Relaxed structures: amorphous Al58Zr23B19 oxide

A learned potential made each cell by melting and quenching, and DFT then relaxed it at 0 K.

A cell of the glass, with its volume free (Al23B7O63Zr9), relaxed in r2SCAN+rVV10:
102
Lattice="10.2853 0 0 0 10.2853 0 0 0 10.2853" pbc="T T T"
Zr 8.312 1.899 0.043
Al 5.839 4.594 0.177
Zr 2.617 1.697 0.282
O 3.733 10.102 0.346
O 7.036 5.875 0.357
O 3.039 7.243 0.656
O 8.284 7.9 0.673
Al 5.458 10.178 0.745
B 9.131 8.959 0.805
O 8.759 10.28 0.774
O 0.861 1.169 0.963
Zr 9.037 5.504 1.114
O 0.906 5.913 1.056
B 3.973 6.205 1.118
Al 6.565 7.479 1.173
O 0.152 8.701 1.226
O 5.466 3.68 1.668
O 3.123 5.134 1.702
O 5.051 6.657 1.918
O 7.946 2.244 2.02
Al 1.497 4.119 1.977
O 6.019 9.071 1.975
O 2.82 2.714 2.083
O 10.086 3.806 2.099
Al 0.97 7.371 2.267
O 5.369 0.902 2.425
Zr 0.355 0.114 2.571
Al 6.263 2.436 2.612
O 7.872 4.82 2.607
Al 4.008 3.934 2.696
O 9.702 6.71 2.88
O 7.127 7.247 3.113
O 1.658 8.886 3.124
B 5.585 9.863 3.113
Al 8.842 3.398 3.304
O 2.276 6.702 3.63
O 4.177 9.579 3.578
Al 5.584 6.446 3.699
O 8.965 9.861 3.683
O 1.601 1.136 3.845
O 1.748 4.387 3.825
O 4.657 2.765 3.943
O 4.635 5.03 3.938
Al 8.372 6.031 3.867
Al 7.819 8.612 4.046
O 9.559 1.972 4.197
O 7.075 2.738 4.238
Al 3.077 8.235 4.193
O 6.582 9.935 4.168
Zr 3.614 1.109 4.262
B 1.908 5.615 4.371
Al 8.031 1.037 4.466
O 9.226 4.666 4.66
O 4.765 7.53 4.781
Al 5.735 3.951 4.917
O 6.799 5.474 4.991
O 8.41 7.429 5.25
Al 0.704 1.65 5.345
O 1.477 5.779 5.705
Al 0.168 4.578 5.825
O 4.881 1.093 5.887
O 2.779 8.437 5.974
O 2.457 1.142 6.06
O 7.822 0.858 6.176
O 0.068 0.304 6.318
O 0.6 3.037 6.462
Al 4.653 7.669 6.54
O 5.027 4.048 6.551
Zr 7.863 6.148 6.696
Al 6.255 0.416 6.924
B 3.909 4.757 6.991
O 3.718 6.132 6.991
O 0.488 7.782 7.16
O 5.406 9.142 7.218
O 9.461 5.006 7.293
Al 1.99 6.804 7.284
Zr 1.688 9.757 7.295
Zr 3.813 2.101 7.444
O 2.926 3.917 7.442
Al 9.001 0.455 7.546
O 6.193 6.894 7.474
O 5.764 1.722 8.001
B 9.768 8.241 7.969
O 8.521 7.642 8.086
O 7.492 10.026 8.256
O 2.786 8.259 8.423
Al 6.714 8.436 8.386
O 10.066 9.48 8.493
O 2.341 1.02 8.555
O 9.439 1.876 8.583
Zr 0.303 3.73 8.558
O 1.456 5.702 8.602
B 5.748 2.191 9.351
O 4.338 2.506 9.583
O 6.665 3.308 9.557
O 5.629 8.441 9.916
Al 3.72 8.474 9.872
O 9.215 3.996 9.973
Al 2.295 5.501 10.14
O 4.331 5.514 10.082
O 6.332 1.159 10.248
O 1.732 3.679 10.178

A cell of the glass, with its volume free (Al22B8O63Zr9), relaxed in r2SCAN+rVV10:
102
Lattice="10.3952 0 0 0 10.3952 0 0 0 10.3952" pbc="T T T"
Al 5.266 1.191 0.18
O 8.879 4.199 0.185
O 6.228 4.789 0.159
O 8.495 9.978 0.165
O 4.12 7.063 0.303
Al 5.768 6.502 0.559
O 8.853 7.226 0.638
O 6.19 8.553 0.601
O 2.132 4.338 0.728
O 2.325 0.245 1.025
B 2.336 9.275 1.066
Al 9.815 2.923 1.283
O 1.121 6.553 1.391
B 8.804 9.82 1.49
Al 10.185 7.601 1.723
Zr 7.613 4.758 1.763
O 5.533 0.822 1.863
O 10.11 9.495 1.879
Al 6.214 9.555 2.033
O 6.523 6.304 2.122
O 8.349 2.424 2.151
O 2.574 8.621 2.261
O 0.687 2.215 2.4
O 10.057 4.393 2.409
Al 2.129 1.177 2.468
O 3.335 2.531 2.538
O 7.878 9.753 2.484
O 6.236 3.292 2.578
Zr 1.924 4.288 2.763
B 7.253 2.36 2.908
O 3.316 5.65 3.144
O 5.189 8.797 3.224
Al 4.936 2.204 3.348
O 10.282 7.69 3.444
Zr 3.463 7.528 3.644
O 1.344 0.274 3.83
B 9.72 4.43 3.81
O 8.32 4.947 3.801
Al 10.285 9.488 3.819
O 6.903 1.628 4.006
Al 0.329 1.765 4.312
O 4.132 0.835 4.36
O 0.411 5.232 4.447
O 1.809 3.049 4.503
O 9.368 0.525 4.629
Al 5.073 9.803 4.636
O 9.662 3.217 4.661
B 7.883 5.557 4.97
Al 0.303 6.99 5.029
O 4.772 3.157 5.062
O 2.155 7.315 5.194
O 8.681 6.591 5.342
Al 7.742 0.884 5.455
O 10.291 8.714 5.541
O 4.33 8.529 5.593
O 6.883 5.028 5.714
O 6.475 9.971 5.652
Zr 3.169 2.065 5.778
O 0.923 1.676 6.229
Al 6.079 3.527 6.189
Zr 0.574 3.897 6.235
O 6.814 2.02 6.636
Al 3.016 7.934 6.748
O 2.649 4.141 6.757
O 0.213 6.189 6.763
O 6.742 7.466 6.82
Zr 0.016 10.16 6.89
Al 8.525 7.141 6.993
Al 5.78 8.907 6.973
O 8.617 0.6 7.13
O 4.28 5.991 7.071
O 2.03 9.457 7.064
O 3.76 1.234 7.441
B 3.434 5.013 7.539
Al 6.147 6 7.679
O 9.842 3.691 7.779
O 5.859 4.178 7.868
B 0.842 6.432 7.947
O 9.25 8.413 7.98
O 4.235 8.617 8.026
Al 7.194 0.984 8.088
O 2.047 7.04 8.054
O 8.107 5.881 8.203
O 6.594 9.717 8.387
Zr 2.752 10.385 8.708
O 0.614 0.261 8.85
O 3.259 4.812 8.917
Al 9.295 4.823 8.999
O 0.377 5.878 9.118
O 6.113 7.048 9.224
O 1.949 2.037 9.305
B 0.672 1.475 9.518
O 6.639 1.865 9.527
Al 5.877 3.496 9.467
Zr 7.979 8.322 9.604
Al 4.939 8.499 9.675
Al 2.877 3.378 9.902
O 4.43 10.211 9.941
O 4.446 2.707 10.184
Zr 2.243 6.431 10.23
O 2.155 8.635 10.246
O 10.136 1.974 10.279

A cell of the glass, with its volume free (Al23B7O63Zr9), relaxed in r2SCAN+rVV10:
102
Lattice="10.4688 0 0 0 10.4688 0 0 0 10.4688" pbc="T T T"
Al 3.286 7.997 0.1
B 3.219 1.907 0.156
O 0.97 4.086 0.294
O 9.031 10.079 0.475
O 6.962 8.125 0.556
O 3.681 9.643 0.703
Zr 0.322 8.883 0.832
Al 4.429 5.185 0.87
O 4.565 6.984 0.857
O 10.211 2.333 1.007
Zr 8.392 1.419 1.134
O 8.759 5.201 1.133
Zr 5.641 9.793 1.179
O 2.927 2.227 1.472
O 2.557 5.34 1.488
O 2.117 7.953 1.589
O 6.329 1.114 1.689
O 9.605 7.644 1.977
Al 7.875 7.901 2.039
O 5 4.021 2.081
Zr 1.588 3.393 2.242
O 1.176 10.258 2.287
Al 5.865 2.567 2.521
Al 2.788 9.467 2.464
Al 9.302 5.868 2.647
O 7.604 2.991 2.66
O 7.081 9.277 2.764
O 4.44 9.973 2.953
O 8.972 0.66 3.103
Zr 2.411 6.513 3.323
O 7.796 6.697 3.362
Al 0.207 0.495 3.512
O 4.416 6.053 3.603
O 0.395 5.977 3.727
O 0.753 2.141 3.817
B 8.182 3.433 3.825
O 2.586 4.201 3.769
Al 4.358 4.215 3.827
O 9.27 4.288 3.75
O 2.371 8.51 3.96
O 5.014 2.502 4.057
Al 7.774 10.273 4.061
Al 5.006 9.9 4.616
Al 7.359 7.617 4.815
O 5.689 8.263 4.823
O 6.417 0.494 4.912
O 7.728 3.083 5.033
Al 10.334 4.919 5.095
O 8.535 8.963 5.052
O 0.263 0.043 5.239
O 2.724 6.616 5.433
O 5.073 4.453 5.498
O 3.488 10.114 5.515
Al 0.604 1.853 5.609
Zr 4.797 6.497 5.592
Al 2.529 8.45 5.778
Zr 6.028 2.605 5.937
O 0.943 3.784 5.945
O 6.982 6.49 6.079
Al 9.9 9.192 6.316
O 2.253 1.991 6.351
B 2.15 3.394 6.534
O 9.401 5.29 6.508
O 9.719 2.018 6.684
O 1.044 8.403 6.817
Al 3.393 0.708 6.881
O 3.973 8.166 6.903
B 8.793 1.221 7.242
O 4.969 1.293 7.217
O 2.971 4.095 7.256
O 7.523 1.667 7.443
Al 8.086 6.367 7.447
O 9.241 7.798 7.4
O 9.077 10.33 7.57
O 4.72 6.192 7.791
O 5.759 3.575 7.945
Al 9.868 4.434 8.046
B 4.369 7.526 8.001
Al 4.336 4.531 8.223
O 2.644 10.381 8.175
Al 0.555 7.379 8.325
O 0.687 5.562 8.537
O 7.096 7.423 8.65
O 8.345 5.086 8.716
Zr 6.096 1.803 8.989
O 10.073 3.027 9.114
Zr 8.271 8.999 9.133
O 4.614 8.091 9.213
B 2 0.339 9.263
O 2.041 7.218 9.567
O 9.932 7.944 9.696
O 2.177 1.633 9.776
O 3.554 4.729 9.783
O 6.708 10.428 9.755
O 1.169 9.973 9.907
Al 1.886 5.414 9.973
Al 5.942 7.035 10.012
O 4.508 1.877 10.2
O 7.495 2.785 10.305
Al 7.739 4.604 10.328
B 0.092 3.107 10.353
O 6.105 5.304 10.377

A cell of the glass, with its volume free (Al22B8O63Zr9), relaxed in r2SCAN+rVV10:
102
Lattice="10.3437 0 0 0 10.3437 0 0 0 10.3437" pbc="T T T"
Al 3.549 0.349 0.236
O 2.174 9.353 0.246
O 2.365 1.611 0.338
Zr 4.908 4.291 0.358
O 9.056 6.574 0.734
O 0.384 3.156 0.76
O 2.941 4.203 0.896
Al 10.086 4.885 0.87
B 7.104 1.796 1.021
O 6.801 5.26 1.098
Zr 4 7.836 1.124
O 6.026 2.678 1.348
B 9.39 7.692 1.44
Al 1.18 1.875 1.638
O 4.403 10.02 1.592
O 8.61 8.727 1.767
Al 1.215 9.316 1.807
O 0.407 7.742 1.907
O 0.393 0.42 2.08
O 7.501 1.07 2.093
O 5.475 7.427 2.123
B 7.527 5.161 2.254
O 8.781 4.596 2.351
Al 2.716 4.494 2.618
O 0.823 5.064 2.601
O 3.186 6.305 2.748
O 4.684 4.388 2.772
O 2.265 2.494 2.902
Al 8.167 10.003 2.876
O 2.41 8.779 2.998
Al 5.79 3.018 3.094
Al 5.127 10.3 3.148
Al 5.069 6.182 3.35
O 6.828 5.532 3.384
O 6.617 9.454 3.594
O 4.933 1.657 3.748
Zr 1.376 6.885 3.708
Al 9.863 4.536 3.902
B 2.576 2.766 4.207
O 7.112 3.323 4.25
O 9.028 0.222 4.362
B 2.816 9.108 4.397
O 2.603 4.106 4.472
O 4.145 9.651 4.484
B 7.166 4.849 4.716
O 5.257 7.21 4.741
O 10.194 8.002 4.68
O 10.035 3.032 4.829
O 8.529 5.257 4.924
O 1.806 9.94 5.039
O 0.521 5.614 5.093
O 2.665 7.779 5.161
Al 10.34 9.726 5.227
O 2.768 1.954 5.304
Zr 8.148 1.893 5.495
Zr 6.145 8.673 5.49
O 6.508 0.781 5.601
Al 4.877 1.497 5.569
O 6.219 5.098 5.664
Al 9.379 6.644 5.677
O 7.896 7.723 6.063
O 0.512 1.098 6.419
Zr 1.111 3.242 6.364
Al 2.283 0.582 6.568
O 4.969 2.847 6.77
O 4.171 0.463 6.877
O 7.581 3.354 6.943
Al 2.962 8.07 6.86
O 9.755 9.505 6.927
Al 5.969 4.281 7.175
O 4.69 8.219 7.212
O 8.728 1.27 7.391
O 9.674 6.518 7.43
B 9.954 0.55 7.511
O 2.376 4.474 7.484
B 3.138 5.559 7.641
O 4.497 5.653 7.649
O 2.17 9.422 7.673
O 2.338 1.964 7.838
O 6.797 9.461 7.78
O 2.348 6.745 7.871
Zr 8.412 8.295 7.961
Al 4.1 2.03 8.08
O 0.103 3.356 8.054
Al 5.106 9.74 8.247
Al 0.616 6.529 8.637
Zr 8.44 2.921 8.693
Al 5.171 7.061 8.731
O 0.1 0.525 8.843
O 6.99 6.992 8.931
O 6.457 4.402 8.985
Al 1.1 9.488 9.1
O 3.978 3.339 9.238
O 0.045 8.109 9.221
O 4.625 0.79 9.269
Zr 1.843 3.4 9.545
O 4.695 8.602 9.62
O 8.899 4.507 9.857
O 0.995 5.375 9.884
Al 7.592 5.645 9.912
O 7.6 1.783 10.121
O 4.469 6.229 10.197

A cell of the glass, with its volume free (Al23B7O63Zr9), relaxed in r2SCAN+rVV10:
102
Lattice="10.2912 0 0 0 10.2912 0 0 0 10.2912" pbc="T T T"
B 6.98 7.044 0.124
Al 6.37 9.743 0.21
Al 4.619 4.333 0.321
Al 9.411 8.213 0.374
Zr 9.013 2.256 0.551
Al 1.819 3.605 0.562
Zr 1.948 6.97 0.609
O 3.653 2.872 0.756
O 4.013 5.933 0.797
O 4.899 0.148 0.881
O 0.077 3.606 0.95
Al 9.518 5.228 1.02
O 7.967 7.304 1.04
O 2.258 0.189 1.24
O 0.55 8.808 1.218
O 10.197 0.798 1.335
B 0.888 10.164 1.278
O 7.46 9.758 1.565
O 3.344 8.039 1.796
O 7.4 2.332 1.949
O 0.71 5.988 1.974
O 5.115 4.235 2.238
Al 3.609 9.802 2.304
O 2.16 3.868 2.362
O 8.403 4.886 2.408
Al 3.702 3.022 2.636
Zr 4.466 6.43 2.665
Zr 6.267 0.9 2.845
O 4.135 1.284 3.004
Zr 7.62 8.391 3.14
O 6.405 6.777 3.242
O 5.346 9.255 3.217
Zr 6.979 4.01 3.363
Al 1.385 5.173 3.426
O 9.411 7.728 3.41
O 2.949 5.961 3.84
O 2.854 9.471 3.964
O 7.8 10.29 4.015
O 5.999 2.338 4.236
B 0.095 7.939 4.347
O 0.777 1.326 4.523
O 3.406 3.205 4.492
O 5.366 5.13 4.543
O 8.543 2.793 4.743
O 0.959 6.936 4.693
Al 4.416 9.239 4.749
O 0.96 4.199 4.867
O 0.171 9.212 4.88
Al 6.04 6.666 5.122
Zr 9.249 0.79 5.205
Al 4.487 1.822 5.208
Al 1.818 2.552 5.248
O 4.492 7.551 5.156
Al 1.752 10.077 5.299
Al 2.658 7.006 5.408
O 7.4 7.803 5.351
Al 4.144 4.432 5.548
O 5.246 0.203 5.655
O 7.544 4.701 5.678
O 2.895 1.133 5.763
B 8.554 3.681 5.768
O 3.075 5.499 6.403
O 2.445 8.604 6.351
O 4.921 3.137 6.489
Al 0.622 4.444 6.619
B 7.824 7.822 6.697
O 7.939 0.47 6.814
O 9.343 3.741 6.822
B 6.905 5.014 6.89
O 6.068 6.088 6.9
O 0.139 0.459 6.978
O 1.527 2.955 7.014
O 8.979 7.275 7.095
Zr 6.049 0.143 7.543
O 0.955 5.833 7.624
O 6.831 8.364 7.559
O 6.99 4.169 7.964
Al 1.041 1.574 8.138
Al 2.846 8.727 8.096
Al 5.325 3.306 8.227
Al 8.975 0.151 8.272
Al 2.772 5.507 8.266
O 3.746 7.026 8.398
Al 10.278 7.208 8.361
Al 5.448 7.48 8.396
O 4.62 9.244 8.381
O 2.278 0.163 8.507
O 4.977 1.6 8.56
O 4.09 4.389 8.799
O 9.654 1.596 9.039
O 1.558 7.922 9.074
O 9.362 8.895 9.067
O 7.272 0.3 9.269
B 7.169 4.523 9.522
O 1.819 2.326 9.592
O 6.739 5.971 9.605
Zr 3.427 1.083 9.87
O 1.974 5.142 9.92
O 6.129 3.643 9.979
O 8.421 4.287 10.052
O 9.978 6.599 10.086
O 6.058 8.026 10.115

A cell of the glass, with its volume free (Al23B7O63Zr9), relaxed in r2SCAN+rVV10:
102
Lattice="10.3465 0 0 0 10.3465 0 0 0 10.3465" pbc="T T T"
B 9.83 2.065 0.019
O 4.031 9.961 0.059
O 4.427 5.4 0.312
B 2.401 6.872 0.282
O 5.852 7.57 0.307
O 9.428 0.86 0.594
O 5.28 2.657 0.7
Al 1.033 4.203 0.711
O 9.971 3.142 0.803
O 2.603 3.367 0.844
O 1.48 5.987 0.767
O 8.418 5.747 0.9
Al 9.165 7.301 1.148
O 6.54 0.133 1.204
Al 7.818 1.326 1.209
O 3.032 7.66 1.222
O 1.251 10.061 1.505
Al 7.638 4.355 1.669
O 8.591 8.811 1.821
Zr 3.166 9.812 1.762
Zr 4.904 6.704 2.094
Al 9.935 10.11 2.131
O 7.231 2.666 2.218
O 3.683 1.337 2.329
Al 5.415 1.966 2.412
O 10.337 7.084 2.436
O 5.259 8.792 2.536
O 1.019 4.351 2.61
O 6.355 5.367 2.613
Al 1.473 6.067 2.636
Al 7.065 9.589 2.655
O 8.486 0.591 2.931
O 3.25 5.669 2.901
Zr 2.683 3.107 2.991
O 8.627 4.681 3.286
O 4.683 3.27 3.444
O 6.07 0.775 3.761
O 0.352 9.569 3.78
Al 0.063 7.865 4.008
O 3.265 9.535 4.09
O 1.642 1.733 4.182
B 9.521 4.195 4.248
Al 7.132 5.026 4.171
O 7.139 8.701 4.214
O 9.629 2.802 4.305
O 1.482 6.91 4.324
O 4.89 7.12 4.312
Al 5.023 8.99 4.323
Al 1.785 10.343 4.478
Zr 7.728 1.637 4.721
O 6.729 3.463 4.927
O 2.839 4.099 4.98
Zr 3.237 6.142 4.994
B 8.189 8.943 5.071
Al 4.952 3.58 5.154
O 9.14 7.901 5.196
O 9.903 5.027 5.257
Al 0.45 2.069 5.545
O 7.397 6.058 5.505
O 8.336 10.146 5.694
O 4.867 5.173 5.991
O 1.142 0.336 6.131
O 5.29 8.961 6.06
O 4.202 2.536 6.389
Al 9.095 6.242 6.37
O 9.31 2.133 6.591
Zr 5.924 6.933 6.606
O 3.284 7.487 6.563
Al 2.839 3.657 6.725
O 6.809 1.565 6.8
O 1.229 2.975 6.858
O 1.987 5.402 7.25
O 0.102 7.27 7.342
Al 3.993 9.13 7.307
B 1.008 9.934 7.296
O 7.923 7.224 7.518
Al 5.263 1.809 7.576
Al 1.852 7.248 7.651
O 2.107 9.213 7.723
Al 10.107 3.456 7.802
O 8.953 4.822 7.761
O 10.137 9.868 7.932
Zr 8.331 0.914 7.96
O 4.734 0.244 8.08
Al 9.168 8.342 8.262
O 5.965 5.82 8.397
O 4.966 8.09 8.39
B 1.959 4.724 8.47
O 3.1 3.957 8.588
O 7.728 9.498 8.697
O 5.38 3.038 8.839
O 9.803 2.146 8.999
O 0.834 4.44 9.174
Zr 7.865 5.742 9.208
O 2.723 6.925 9.279
Al 4.806 6.667 9.466
O 7.183 1.664 9.723
O 9.241 7.427 9.752
Zr 5.811 9.574 9.755
B 6.295 2.835 9.936
Al 4.062 3.681 10.159
O 7.153 3.999 10.243
